Relaxed structures from a DFT study of an adlayer of atomic N on Mo/Si-terminated tetragonal MoSi2(110)

They can include metastable forms and reference structures, such as a clean host or a free molecule. Learned potentials proposed many of the starting structures, and made any amorphous part.

A slab (Mo28NSi56), relaxed in rev-vdW-DF2 with the first 42 atoms held:
85
Lattice="12.0174 0 0 -6.0044 10.4182 0 0 0 22.5" pbc="T T F"
Si 10.746 0.245 6
Mo 8.155 0.744 6
Si 5.564 1.243 6
Si 3.021 1.733 6
Mo 0.43 2.232 6
Si 9.857 2.732 6
Si 7.314 3.222 6
Mo 4.723 3.721 6
Si 2.132 4.22 6
Si -0.411 4.71 6
Mo -3.002 5.209 6
Si 6.424 5.708 6
Si 3.881 6.198 6
Mo 1.29 6.697 6
Si -1.301 7.197 6
Si -3.844 7.686 6
Mo 5.583 8.186 6
Si 2.992 8.685 6
Si 0.449 9.175 6
Mo -2.142 9.674 6
Si -4.733 10.173 6
Mo 0 0 8.274
Si 9.426 0.499 8.274
Si 6.884 0.989 8.274
Mo 4.293 1.488 8.274
Si 1.702 1.988 8.274
Si -0.841 2.477 8.274
Mo 8.585 2.977 8.274
Si 5.994 3.476 8.274
Si 3.451 3.966 8.274
Mo 0.86 4.465 8.274
Si -1.731 4.964 8.274
Si 7.744 5.454 8.274
Mo 5.153 5.953 8.274
Si 2.562 6.452 8.274
Si 0.019 6.942 8.274
Mo -2.572 7.441 8.274
Si 6.854 7.941 8.274
Si 4.312 8.431 8.274
Mo 1.721 8.93 8.274
Si -0.871 9.429 8.274
Si -3.413 9.919 8.274
Mo 8.155 0.746 10.523
Mo 0.427 2.22 10.511
Mo 4.727 3.736 10.511
Mo -3.001 5.21 10.523
Mo 1.286 6.695 10.539
Mo 5.583 8.187 10.512
Mo -2.137 9.68 10.539
Si 10.743 0.243 10.565
Si 5.565 1.267 10.564
Si 3.018 1.744 10.562
Si 9.854 2.724 10.565
Si 7.316 3.232 10.565
Si 2.136 4.213 10.561
Si -0.412 4.689 10.564
Si 6.428 5.714 10.564
Si 3.877 6.205 10.577
Si -1.296 7.189 10.564
Si -3.842 7.687 10.568
Si 2.991 8.687 10.567
Si 0.445 9.185 10.564
Si -4.728 10.17 10.577
Mo 4.27 1.54 12.716
Mo 8.586 2.98 12.716
Mo 0.885 4.42 12.716
Mo 5.171 5.984 12.719
Mo -2.516 7.442 12.718
Mo 1.667 8.937 12.718
Mo 5.997 10.395 12.719
Si 9.386 0.465 12.825
Si 6.91 1.029 12.841
Si 1.671 1.935 12.821
Si -0.819 2.47 12.818
Si 5.974 3.491 12.818
Si 3.484 4.025 12.821
Si -1.755 4.931 12.841
Si 7.786 5.495 12.825
Si 0.052 6.717 12.826
Si 6.873 7.931 12.799
Si 4.295 8.448 12.799
Si -0.902 9.662 12.824
Si 2.556 6.438 12.885
Si -3.406 9.94 12.885
N -0.425 8.19 13.631

A slab (Mo28NSi56), relaxed in rev-vdW-DF2 with the first 42 atoms held:
85
Lattice="12.0174 0 0 -6.0044 10.4182 0 0 0 22.5" pbc="T T F"
Si 10.746 0.245 6
Mo 8.155 0.744 6
Si 5.564 1.243 6
Si 3.021 1.733 6
Mo 0.43 2.232 6
Si 9.857 2.732 6
Si 7.314 3.222 6
Mo 4.723 3.721 6
Si 2.132 4.22 6
Si -0.411 4.71 6
Mo -3.002 5.209 6
Si 6.424 5.708 6
Si 3.881 6.198 6
Mo 1.29 6.697 6
Si -1.301 7.197 6
Si -3.844 7.686 6
Mo 5.583 8.186 6
Si 2.992 8.685 6
Si 0.449 9.175 6
Mo -2.142 9.674 6
Si -4.733 10.173 6
Mo 0 0 8.274
Si 9.426 0.499 8.274
Si 6.884 0.989 8.274
Mo 4.293 1.488 8.274
Si 1.702 1.988 8.274
Si -0.841 2.477 8.274
Mo 8.585 2.977 8.274
Si 5.994 3.476 8.274
Si 3.451 3.966 8.274
Mo 0.86 4.465 8.274
Si -1.731 4.964 8.274
Si 7.744 5.454 8.274
Mo 5.153 5.953 8.274
Si 2.562 6.452 8.274
Si 0.019 6.942 8.274
Mo -2.572 7.441 8.274
Si 6.854 7.941 8.274
Si 4.312 8.431 8.274
Mo 1.721 8.93 8.274
Si -0.871 9.429 8.274
Si -3.413 9.919 8.274
Mo 8.154 0.748 10.53
Mo 0.431 2.233 10.524
Mo 4.722 3.723 10.506
Mo -3.002 5.207 10.506
Mo 1.289 6.696 10.524
Mo 5.584 8.182 10.53
Si 0.459 9.172 10.537
Mo -2.142 9.674 10.529
Si -4.742 10.175 10.537
Si 10.743 0.245 10.576
Si 5.563 1.247 10.578
Si 3.022 1.737 10.578
Si 9.857 2.734 10.574
Si 7.312 3.225 10.565
Si 2.134 4.218 10.566
Si -0.414 4.711 10.566
Si 6.426 5.705 10.564
Si 3.881 6.196 10.574
Si -1.302 7.193 10.579
Si -3.843 7.683 10.579
Si 2.995 8.685 10.576
Mo 4.286 1.457 12.745
Mo 8.582 3.008 12.719
Mo 0.86 4.465 12.714
Mo 5.156 5.921 12.719
Mo -2.566 7.472 12.745
Mo 1.718 8.931 12.722
Mo -6.002 10.415 12.722
Si 9.385 0.512 12.85
Si -0.81 2.471 12.835
Si 5.958 3.453 12.797
Si 3.478 3.936 12.796
Si -1.758 4.993 12.796
Si 7.78 5.476 12.797
Si 2.531 6.458 12.835
Si 4.352 8.416 12.849
Si -0.779 9.413 12.806
Si -3.505 9.934 12.806
Si 6.916 0.993 12.859
Si 1.667 1.992 12.851
Si 0.053 6.937 12.85
Si 6.822 7.935 12.859
N -2.14 9.682 13.915

A slab (Mo28N3Si56), relaxed in rev-vdW-DF2 with the first 42 atoms held:
87
Lattice="12.0174 0 0 -6.0044 10.4182 0 0 0 22.5" pbc="T T F"
Si 10.746 0.245 6
Mo 8.155 0.744 6
Si 5.564 1.243 6
Si 3.021 1.733 6
Mo 0.43 2.232 6
Si 9.857 2.732 6
Si 7.314 3.222 6
Mo 4.723 3.721 6
Si 2.132 4.22 6
Si -0.411 4.71 6
Mo -3.002 5.209 6
Si 6.424 5.708 6
Si 3.881 6.198 6
Mo 1.29 6.697 6
Si -1.301 7.197 6
Si -3.844 7.686 6
Mo 5.583 8.186 6
Si 2.992 8.685 6
Si 0.449 9.175 6
Mo -2.142 9.674 6
Si -4.733 10.173 6
Mo 0 0 8.274
Si 9.426 0.499 8.274
Si 6.884 0.989 8.274
Mo 4.293 1.488 8.274
Si 1.702 1.988 8.274
Si -0.841 2.477 8.274
Mo 8.585 2.977 8.274
Si 5.994 3.476 8.274
Si 3.451 3.966 8.274
Mo 0.86 4.465 8.274
Si -1.731 4.964 8.274
Si 7.744 5.454 8.274
Mo 5.153 5.953 8.274
Si 2.562 6.452 8.274
Si 0.019 6.942 8.274
Mo -2.572 7.441 8.274
Si 6.854 7.941 8.274
Si 4.312 8.431 8.274
Mo 1.721 8.93 8.274
Si -0.871 9.429 8.274
Si -3.413 9.919 8.274
Mo 8.156 0.74 10.517
Mo 0.42 2.225 10.529
Mo 4.725 3.728 10.509
Si -0.423 4.717 10.547
Mo -3 5.211 10.532
Mo 1.29 6.698 10.531
Mo 5.58 8.174 10.544
Mo -2.138 9.685 10.529
Si 10.744 0.24 10.555
Si 5.572 1.252 10.559
Si 3.019 1.747 10.565
Si 9.86 2.727 10.556
Si 7.308 3.211 10.564
Si 2.124 4.212 10.554
Si 6.43 5.688 10.573
Si 3.875 6.19 10.563
Si -1.289 7.212 10.569
Si -3.846 7.684 10.556
Si 2.992 8.682 10.555
Si 0.441 9.189 10.576
Si -4.722 10.174 10.559
Mo 4.33 1.539 12.707
Mo 8.627 2.959 12.708
Mo 0.771 4.454 12.706
Mo 5.089 5.93 12.729
Mo -2.62 7.477 12.72
Mo 1.762 8.928 12.715
Mo -5.921 10.385 12.727
Si 9.402 0.504 12.836
Si 6.908 0.988 12.821
Si -0.824 2.237 12.806
Si 6.015 3.504 12.808
Si 3.432 3.934 12.798
Si -1.756 5.185 12.8
Si 2.434 6.237 12.796
Si 6.783 7.729 12.828
Si 4.38 8.61 12.827
Si -3.289 10.142 12.804
Si 1.69 2.02 12.901
Si 7.746 5.421 12.887
Si 0.008 6.966 12.874
Si -0.842 9.473 12.88
N -1.316 3.706 13.615
N 3.365 7.44 13.639
N -4.214 8.914 13.621

A slab (Mo28N3Si56), relaxed in rev-vdW-DF2 with the first 42 atoms held:
87
Lattice="12.0174 0 0 -6.0044 10.4182 0 0 0 22.5" pbc="T T F"
Si 10.746 0.245 6
Mo 8.155 0.744 6
Si 5.564 1.243 6
Si 3.021 1.733 6
Mo 0.43 2.232 6
Si 9.857 2.732 6
Si 7.314 3.222 6
Mo 4.723 3.721 6
Si 2.132 4.22 6
Si -0.411 4.71 6
Mo -3.002 5.209 6
Si 6.424 5.708 6
Si 3.881 6.198 6
Mo 1.29 6.697 6
Si -1.301 7.197 6
Si -3.844 7.686 6
Mo 5.583 8.186 6
Si 2.992 8.685 6
Si 0.449 9.175 6
Mo -2.142 9.674 6
Si -4.733 10.173 6
Mo 0 0 8.274
Si 9.426 0.499 8.274
Si 6.884 0.989 8.274
Mo 4.293 1.488 8.274
Si 1.702 1.988 8.274
Si -0.841 2.477 8.274
Mo 8.585 2.977 8.274
Si 5.994 3.476 8.274
Si 3.451 3.966 8.274
Mo 0.86 4.465 8.274
Si -1.731 4.964 8.274
Si 7.744 5.454 8.274
Mo 5.153 5.953 8.274
Si 2.562 6.452 8.274
Si 0.019 6.942 8.274
Mo -2.572 7.441 8.274
Si 6.854 7.941 8.274
Si 4.312 8.431 8.274
Mo 1.721 8.93 8.274
Si -0.871 9.429 8.274
Si -3.413 9.919 8.274
Mo 8.148 0.739 10.507
Si 3.016 1.737 10.549
Mo 0.435 2.228 10.521
Mo 4.72 3.735 10.527
Mo 9.013 5.2 10.535
Mo 1.283 6.7 10.534
Mo 5.593 8.187 10.526
Mo -2.132 9.673 10.532
Si 10.738 0.246 10.561
Si 5.566 1.256 10.557
Si 9.864 2.711 10.569
Si 7.305 3.213 10.563
Si 2.138 4.229 10.553
Si -0.424 4.692 10.572
Si 6.429 5.705 10.555
Si 3.876 6.218 10.574
Si -1.296 7.189 10.559
Si -3.841 7.683 10.562
Si 3.003 8.693 10.58
Si 0.446 9.182 10.554
Si -4.722 10.172 10.558
Mo 11.986 0 12.707
Mo 4.233 1.536 12.709
Mo 8.594 2.927 12.705
Mo 0.921 4.435 12.719
Mo 5.218 5.979 12.717
Mo -2.559 7.432 12.725
Mo 1.666 8.94 12.714
Si 9.396 0.458 12.821
Si 6.886 1.007 12.809
Si 1.599 1.802 12.792
Si 3.564 4.19 12.8
Si 7.769 5.223 12.806
Si 0.01 6.719 12.786
Si 6.871 8.15 12.783
Si -0.896 9.663 12.794
Si -0.842 2.464 12.882
Si 5.97 3.474 12.905
Si -1.732 4.914 12.886
Si 2.56 6.478 12.882
Si 4.295 8.444 12.874
Si -3.384 9.927 12.913
N 2.565 3.005 13.604
N 7.377 6.708 13.618
N -0.444 8.188 13.608

A slab (Mo28N3Si56), relaxed in rev-vdW-DF2 with the first 42 atoms held:
87
Lattice="12.0174 0 0 -6.0044 10.4182 0 0 0 22.5" pbc="T T F"
Si 10.746 0.245 6
Mo 8.155 0.744 6
Si 5.564 1.243 6
Si 3.021 1.733 6
Mo 0.43 2.232 6
Si 9.857 2.732 6
Si 7.314 3.222 6
Mo 4.723 3.721 6
Si 2.132 4.22 6
Si -0.411 4.71 6
Mo -3.002 5.209 6
Si 6.424 5.708 6
Si 3.881 6.198 6
Mo 1.29 6.697 6
Si -1.301 7.197 6
Si -3.844 7.686 6
Mo 5.583 8.186 6
Si 2.992 8.685 6
Si 0.449 9.175 6
Mo -2.142 9.674 6
Si -4.733 10.173 6
Mo 0 0 8.274
Si 9.426 0.499 8.274
Si 6.884 0.989 8.274
Mo 4.293 1.488 8.274
Si 1.702 1.988 8.274
Si -0.841 2.477 8.274
Mo 8.585 2.977 8.274
Si 5.994 3.476 8.274
Si 3.451 3.966 8.274
Mo 0.86 4.465 8.274
Si -1.731 4.964 8.274
Si 7.744 5.454 8.274
Mo 5.153 5.953 8.274
Si 2.562 6.452 8.274
Si 0.019 6.942 8.274
Mo -2.572 7.441 8.274
Si 6.854 7.941 8.274
Si 4.312 8.431 8.274
Mo 1.721 8.93 8.274
Si -0.871 9.429 8.274
Si -3.413 9.919 8.274
Mo 8.155 0.744 10.521
Mo 0.423 2.219 10.539
Mo 4.721 3.725 10.518
Mo 9.014 5.207 10.534
Mo 1.292 6.7 10.534
Mo 5.585 8.182 10.518
Mo -2.135 9.688 10.539
Si 10.736 0.219 10.563
Si 5.573 1.27 10.564
Si 3.017 1.745 10.561
Si 9.854 2.713 10.557
Si 7.309 3.229 10.565
Si 2.133 4.235 10.556
Si -0.422 4.7 10.552
Si 6.428 5.701 10.573
Si 3.877 6.206 10.573
Si -1.29 7.207 10.552
Si -3.845 7.671 10.556
Si 2.997 8.677 10.565
Si 0.452 9.194 10.556
Si -4.729 10.162 10.561
Mo 4.244 1.55 12.726
Mo 8.625 2.958 12.713
Mo 0.802 4.464 12.714
Mo 5.153 5.953 12.707
Mo -2.514 7.444 12.714
Mo 1.68 8.949 12.713
Mo -5.956 10.357 12.726
Si 9.392 0.438 12.832
Si 6.918 1.051 12.832
Si -0.858 2.218 12.826
Si 1.711 2.194 12.809
Si 5.982 3.467 12.817
Si 3.446 4.036 12.822
Si -1.786 5.12 12.797
Si 0.074 6.787 12.799
Si 6.86 7.871 12.822
Si 4.323 8.439 12.817
Si -3.423 9.713 12.81
Si -0.854 9.689 12.824
Si 7.763 5.471 12.897
Si 2.542 6.436 12.897
N -1.351 3.669 13.646
N -0.362 8.239 13.647
N 2.146 0.745 13.666

A slab (Mo28N3Si56), relaxed in rev-vdW-DF2 with the first 42 atoms held:
87
Lattice="12.0174 0 0 -6.0044 10.4182 0 0 0 22.5" pbc="T T F"
Si 10.746 0.245 6
Mo 8.155 0.744 6
Si 5.564 1.243 6
Si 3.021 1.733 6
Mo 0.43 2.232 6
Si 9.857 2.732 6
Si 7.314 3.222 6
Mo 4.723 3.721 6
Si 2.132 4.22 6
Si -0.411 4.71 6
Mo -3.002 5.209 6
Si 6.424 5.708 6
Si 3.881 6.198 6
Mo 1.29 6.697 6
Si -1.301 7.197 6
Si -3.844 7.686 6
Mo 5.583 8.186 6
Si 2.992 8.685 6
Si 0.449 9.175 6
Mo -2.142 9.674 6
Si -4.733 10.173 6
Mo 0 0 8.274
Si 9.426 0.499 8.274
Si 6.884 0.989 8.274
Mo 4.293 1.488 8.274
Si 1.702 1.988 8.274
Si -0.841 2.477 8.274
Mo 8.585 2.977 8.274
Si 5.994 3.476 8.274
Si 3.451 3.966 8.274
Mo 0.86 4.465 8.274
Si -1.731 4.964 8.274
Si 7.744 5.454 8.274
Mo 5.153 5.953 8.274
Si 2.562 6.452 8.274
Si 0.019 6.942 8.274
Mo -2.572 7.441 8.274
Si 6.854 7.941 8.274
Si 4.312 8.431 8.274
Mo 1.721 8.93 8.274
Si -0.871 9.429 8.274
Si -3.413 9.919 8.274
Mo 8.157 0.748 10.513
Mo 0.435 2.224 10.518
Mo 4.729 3.719 10.515
Si 2.137 4.218 10.544
Si -0.419 4.696 10.547
Mo 9.009 5.208 10.514
Mo 5.577 8.188 10.533
Mo -2.141 9.668 10.544
Si 10.75 0.259 10.558
Si 5.569 1.26 10.553
Si 3.02 1.73 10.562
Si 9.866 2.731 10.57
Si 7.313 3.227 10.557
Si 6.424 5.699 10.566
Si 3.879 6.198 10.558
Mo 1.292 6.713 10.552
Si -1.302 7.187 10.567
Si -3.86 7.668 10.573
Si 3.001 8.699 10.574
Si 0.446 9.189 10.579
Si -4.728 10.161 10.556
Mo 0.061 0 12.719
Mo 4.256 1.51 12.722
Mo 8.576 2.971 12.697
Mo 0.848 4.457 12.688
Mo 5.116 5.949 12.715
Mo -2.541 7.395 12.732
Mo 1.738 8.981 12.719
Si 9.431 0.52 12.802
Si 6.896 1.029 12.799
Si 1.686 2.194 12.791
Si 5.98 3.489 12.821
Si 3.477 3.961 12.841
Si -1.757 4.907 12.823
Si 7.738 5.446 12.812
Si 2.5 6.256 12.832
Si -0.003 6.725 12.841
Si 4.373 8.641 12.802
Si -0.813 9.638 12.838
Si -3.409 9.695 12.826
Si -0.832 2.486 12.899
Si 6.832 7.908 12.88
N 2.113 0.742 13.639
N 3.512 7.399 13.668
N -0.494 8.152 13.689

A slab (Mo28N7Si56), relaxed in rev-vdW-DF2 with the first 42 atoms held:
91
Lattice="12.0174 0 0 -6.0044 10.4182 0 0 0 22.5" pbc="T T F"
Si 10.746 0.245 6
Mo 8.155 0.744 6
Si 5.564 1.243 6
Si 3.021 1.733 6
Mo 0.43 2.232 6
Si 9.857 2.732 6
Si 7.314 3.222 6
Mo 4.723 3.721 6
Si 2.132 4.22 6
Si -0.411 4.71 6
Mo -3.002 5.209 6
Si 6.424 5.708 6
Si 3.881 6.198 6
Mo 1.29 6.697 6
Si -1.301 7.197 6
Si -3.844 7.686 6
Mo 5.583 8.186 6
Si 2.992 8.685 6
Si 0.449 9.175 6
Mo -2.142 9.674 6
Si -4.733 10.173 6
Mo 0 0 8.274
Si 9.426 0.499 8.274
Si 6.884 0.989 8.274
Mo 4.293 1.488 8.274
Si 1.702 1.988 8.274
Si -0.841 2.477 8.274
Mo 8.585 2.977 8.274
Si 5.994 3.476 8.274
Si 3.451 3.966 8.274
Mo 0.86 4.465 8.274
Si -1.731 4.964 8.274
Si 7.744 5.454 8.274
Mo 5.153 5.953 8.274
Si 2.562 6.452 8.274
Si 0.019 6.942 8.274
Mo -2.572 7.441 8.274
Si 6.854 7.941 8.274
Si 4.312 8.431 8.274
Mo 1.721 8.93 8.274
Si -0.871 9.429 8.274
Si -3.413 9.919 8.274
Mo 8.12 0.774 10.492
Si 5.566 1.258 10.523
Si 3.013 1.743 10.546
Mo 0.426 2.221 10.527
Si 7.308 3.229 10.522
Mo 4.71 3.713 10.479
Si 2.138 4.225 10.547
Si -0.417 4.716 10.534
Mo -2.988 5.207 10.502
Si 6.418 5.686 10.534
Mo 5.63 8.165 10.544
Si 0.441 9.199 10.542
Mo -2.139 9.678 10.525
Si 10.722 0.212 10.628
Si 9.85 2.705 10.552
Si 3.878 6.23 10.631
Mo 1.285 6.702 10.575
Si -1.294 7.212 10.557
Si -3.864 7.678 10.553
Si -4.721 10.161 10.561
Si 3.036 8.725 10.682
Mo 4.304 1.528 12.693
Si -0.856 2.283 12.725
Mo 8.573 3.013 12.728
Si 5.994 3.427 12.72
Mo 0.794 4.449 12.71
Si 7.755 5.425 12.717
Mo 5.175 5.769 12.748
Mo -2.626 7.423 12.727
Mo 1.65 8.975 12.714
Mo 0.042 0.039 12.787
Si 6.928 1.026 12.825
Si 3.444 3.924 12.786
Si -1.835 5.083 12.791
Si -0.057 6.768 12.811
Si -0.79 9.661 12.827
Si -3.355 10.17 12.756
Si 1.673 2.003 12.874
Si 2.521 6.254 12.919
Si 6.75 7.818 12.945
Si 9.459 0.211 13.222
N -1.126 3.731 13.647
N -0.661 8.152 13.678
N -4.073 8.892 13.652
N 8.338 1.363 13.958
N 2.725 7.625 13.995
N 5.629 7.184 14.181
Si 4.295 8.203 14.208
N 4.647 9.847 14.242

A slab (Mo28N7Si56), relaxed in rev-vdW-DF2 with the first 42 atoms held:
91
Lattice="12.0174 0 0 -6.0044 10.4182 0 0 0 22.5" pbc="T T F"
Si 10.746 0.245 6
Mo 8.155 0.744 6
Si 5.564 1.243 6
Si 3.021 1.733 6
Mo 0.43 2.232 6
Si 9.857 2.732 6
Si 7.314 3.222 6
Mo 4.723 3.721 6
Si 2.132 4.22 6
Si -0.411 4.71 6
Mo -3.002 5.209 6
Si 6.424 5.708 6
Si 3.881 6.198 6
Mo 1.29 6.697 6
Si -1.301 7.197 6
Si -3.844 7.686 6
Mo 5.583 8.186 6
Si 2.992 8.685 6
Si 0.449 9.175 6
Mo -2.142 9.674 6
Si -4.733 10.173 6
Mo 0 0 8.274
Si 9.426 0.499 8.274
Si 6.884 0.989 8.274
Mo 4.293 1.488 8.274
Si 1.702 1.988 8.274
Si -0.841 2.477 8.274
Mo 8.585 2.977 8.274
Si 5.994 3.476 8.274
Si 3.451 3.966 8.274
Mo 0.86 4.465 8.274
Si -1.731 4.964 8.274
Si 7.744 5.454 8.274
Mo 5.153 5.953 8.274
Si 2.562 6.452 8.274
Si 0.019 6.942 8.274
Mo -2.572 7.441 8.274
Si 6.854 7.941 8.274
Si 4.312 8.431 8.274
Mo 1.721 8.93 8.274
Si -0.871 9.429 8.274
Si -3.413 9.919 8.274
Mo 8.141 0.787 10.498
Si 5.57 1.249 10.511
Si 3.013 1.714 10.531
Mo 0.428 2.23 10.517
Si 7.3 3.229 10.548
Mo 4.704 3.706 10.495
Si 2.135 4.212 10.544
Si -0.422 4.703 10.542
Mo 9.019 5.199 10.495
Si 6.409 5.693 10.543
Si -3.872 7.673 10.549
Mo 5.629 8.177 10.535
Si 0.44 9.189 10.549
Mo -2.137 9.661 10.51
Si 10.741 0.245 10.625
Si 9.859 2.718 10.553
Si 3.887 6.234 10.634
Mo 1.3 6.709 10.621
Si -1.295 7.194 10.562
Si -4.719 10.155 10.558
Si 3.043 8.748 10.659
Mo 4.323 1.453 12.674
Mo 8.591 3.034 12.748
Mo 0.904 4.417 12.716
Si 7.729 5.441 12.703
Mo -2.632 7.367 12.7
Mo 1.675 9.056 12.702
Si -3.377 10.124 12.749
Mo 0.031 0.107 12.766
Si 6.835 1.009 12.794
Si 1.681 1.987 12.838
Si -0.842 2.519 12.768
Si 5.985 3.448 12.818
Si 3.521 3.724 12.762
Si -1.757 4.926 12.782
Mo 5.148 5.795 12.764
Si -0.116 6.711 12.839
Si -0.793 9.576 12.836
Si 2.495 6.517 12.925
Si 6.719 7.817 12.954
Si 9.471 0.362 13.086
N 2.864 5.011 13.69
N -0.768 8.073 13.71
N -4.05 8.829 13.659
N 8.228 1.345 13.897
N 2.673 7.807 14.068
N 5.546 7.272 14.177
Si 4.26 8.338 14.232
N 4.615 9.98 14.162

A slab (Mo28N7Si56), relaxed in rev-vdW-DF2 with the first 42 atoms held:
91
Lattice="12.0174 0 0 -6.0044 10.4182 0 0 0 22.5" pbc="T T F"
Si 10.746 0.245 6
Mo 8.155 0.744 6
Si 5.564 1.243 6
Si 3.021 1.733 6
Mo 0.43 2.232 6
Si 9.857 2.732 6
Si 7.314 3.222 6
Mo 4.723 3.721 6
Si 2.132 4.22 6
Si -0.411 4.71 6
Mo -3.002 5.209 6
Si 6.424 5.708 6
Si 3.881 6.198 6
Mo 1.29 6.697 6
Si -1.301 7.197 6
Si -3.844 7.686 6
Mo 5.583 8.186 6
Si 2.992 8.685 6
Si 0.449 9.175 6
Mo -2.142 9.674 6
Si -4.733 10.173 6
Mo 0 0 8.274
Si 9.426 0.499 8.274
Si 6.884 0.989 8.274
Mo 4.293 1.488 8.274
Si 1.702 1.988 8.274
Si -0.841 2.477 8.274
Mo 8.585 2.977 8.274
Si 5.994 3.476 8.274
Si 3.451 3.966 8.274
Mo 0.86 4.465 8.274
Si -1.731 4.964 8.274
Si 7.744 5.454 8.274
Mo 5.153 5.953 8.274
Si 2.562 6.452 8.274
Si 0.019 6.942 8.274
Mo -2.572 7.441 8.274
Si 6.854 7.941 8.274
Si 4.312 8.431 8.274
Mo 1.721 8.93 8.274
Si -0.871 9.429 8.274
Si -3.413 9.919 8.274
Si 3.004 1.745 10.523
Mo 0.422 2.231 10.511
Si 9.87 2.722 10.514
Mo 4.715 3.699 10.53
Si -0.43 4.719 10.508
Mo -2.998 5.217 10.51
Mo 1.264 6.703 10.48
Si -1.274 7.204 10.512
Si -3.848 7.687 10.548
Mo -2.135 9.69 10.517
Si -4.726 10.169 10.535
Si 10.726 0.219 10.565
Mo 8.162 0.758 10.556
Si 5.587 1.269 10.598
Si 7.315 3.24 10.584
Si 2.133 4.257 10.559
Si 6.434 5.695 10.574
Si 3.869 6.194 10.6
Mo 5.599 8.178 10.571
Si 2.98 8.636 10.623
Si 0.456 9.189 10.553
Mo 4.172 1.527 12.694
Si -0.897 2.226 12.711
Si 1.7 2.192 12.729
Mo 8.68 3.026 12.743
Mo 0.789 4.46 12.737
Si -1.716 5.147 12.701
Mo 5.153 5.846 12.723
Si 0.117 6.844 12.742
Mo -2.499 7.484 12.727
Mo 1.675 8.961 12.739
Si -3.413 9.767 12.75
Mo -5.924 10.388 12.73
Si 7.604 5.278 12.85
Si 4.303 8.67 12.847
Si -0.909 9.666 12.78
Si 9.368 0.474 12.946
Si 3.421 3.969 12.872
Si 6.897 7.997 12.903
Si 6.858 0.902 12.951
Si 5.837 3.421 13.043
N 2.079 0.759 13.64
N -1.247 3.703 13.565
N -0.596 8.183 13.619
N 7.873 6.777 13.743
N 7.078 2.409 13.841
N 2.436 5.16 13.753
Si 2.636 6.881 13.778
N 4.339 7.253 13.901

A slab (Mo28N7Si56), relaxed in rev-vdW-DF2 with the first 42 atoms held:
91
Lattice="12.0174 0 0 -6.0044 10.4182 0 0 0 22.5" pbc="T T F"
Si 10.746 0.245 6
Mo 8.155 0.744 6
Si 5.564 1.243 6
Si 3.021 1.733 6
Mo 0.43 2.232 6
Si 9.857 2.732 6
Si 7.314 3.222 6
Mo 4.723 3.721 6
Si 2.132 4.22 6
Si -0.411 4.71 6
Mo -3.002 5.209 6
Si 6.424 5.708 6
Si 3.881 6.198 6
Mo 1.29 6.697 6
Si -1.301 7.197 6
Si -3.844 7.686 6
Mo 5.583 8.186 6
Si 2.992 8.685 6
Si 0.449 9.175 6
Mo -2.142 9.674 6
Si -4.733 10.173 6
Mo 0 0 8.274
Si 9.426 0.499 8.274
Si 6.884 0.989 8.274
Mo 4.293 1.488 8.274
Si 1.702 1.988 8.274
Si -0.841 2.477 8.274
Mo 8.585 2.977 8.274
Si 5.994 3.476 8.274
Si 3.451 3.966 8.274
Mo 0.86 4.465 8.274
Si -1.731 4.964 8.274
Si 7.744 5.454 8.274
Mo 5.153 5.953 8.274
Si 2.562 6.452 8.274
Si 0.019 6.942 8.274
Mo -2.572 7.441 8.274
Si 6.854 7.941 8.274
Si 4.312 8.431 8.274
Mo 1.721 8.93 8.274
Si -0.871 9.429 8.274
Si -3.413 9.919 8.274
Mo 8.095 0.751 10.511
Mo 0.445 2.251 10.505
Mo 4.722 3.7 10.531
Si 2.157 4.214 10.534
Si -0.41 4.712 10.532
Mo -2.989 5.207 10.508
Mo 1.304 6.675 10.506
Si -1.274 7.207 10.523
Si -3.862 7.677 10.54
Si 0.418 9.176 10.515
Mo -2.151 9.663 10.485
Si 10.704 0.237 10.649
Si 5.558 1.229 10.553
Si 3.006 1.736 10.556
Si 9.835 2.705 10.576
Si 7.301 3.206 10.583
Si 6.428 5.692 10.553
Si 3.896 6.225 10.608
Mo 5.623 8.173 10.555
Si 3.008 8.707 10.618
Si -4.737 10.17 10.564
Mo -0.007 0.121 12.747
Si -0.909 2.324 12.714
Mo 0.818 4.505 12.706
Si -1.732 5.214 12.741
Mo 5.209 5.97 12.737
Mo -2.611 7.474 12.693
Mo 1.598 8.969 12.729
Si -0.892 9.465 12.739
Mo 4.304 1.51 12.757
Si 1.636 2.063 12.847
Mo 8.654 3.047 12.777
Si 7.772 5.451 12.796
Si 2.486 6.352 12.821
Si -0.015 6.983 12.774
Si -3.446 10.208 12.755
Si 6.887 1.097 12.866
Si 6.088 3.578 12.938
Si 3.462 4.048 12.852
Si 6.761 8.023 12.989
N -1.16 3.825 13.592
N -3.815 8.786 13.7
N 2.886 7.715 13.828
N 4.637 3.146 13.925
N 7.737 0.052 14.057
Si 9.26 0.865 14.081
Si 4.376 8.432 14.111
N 5.668 7.35 14.218
N 4.535 10.103 14.25
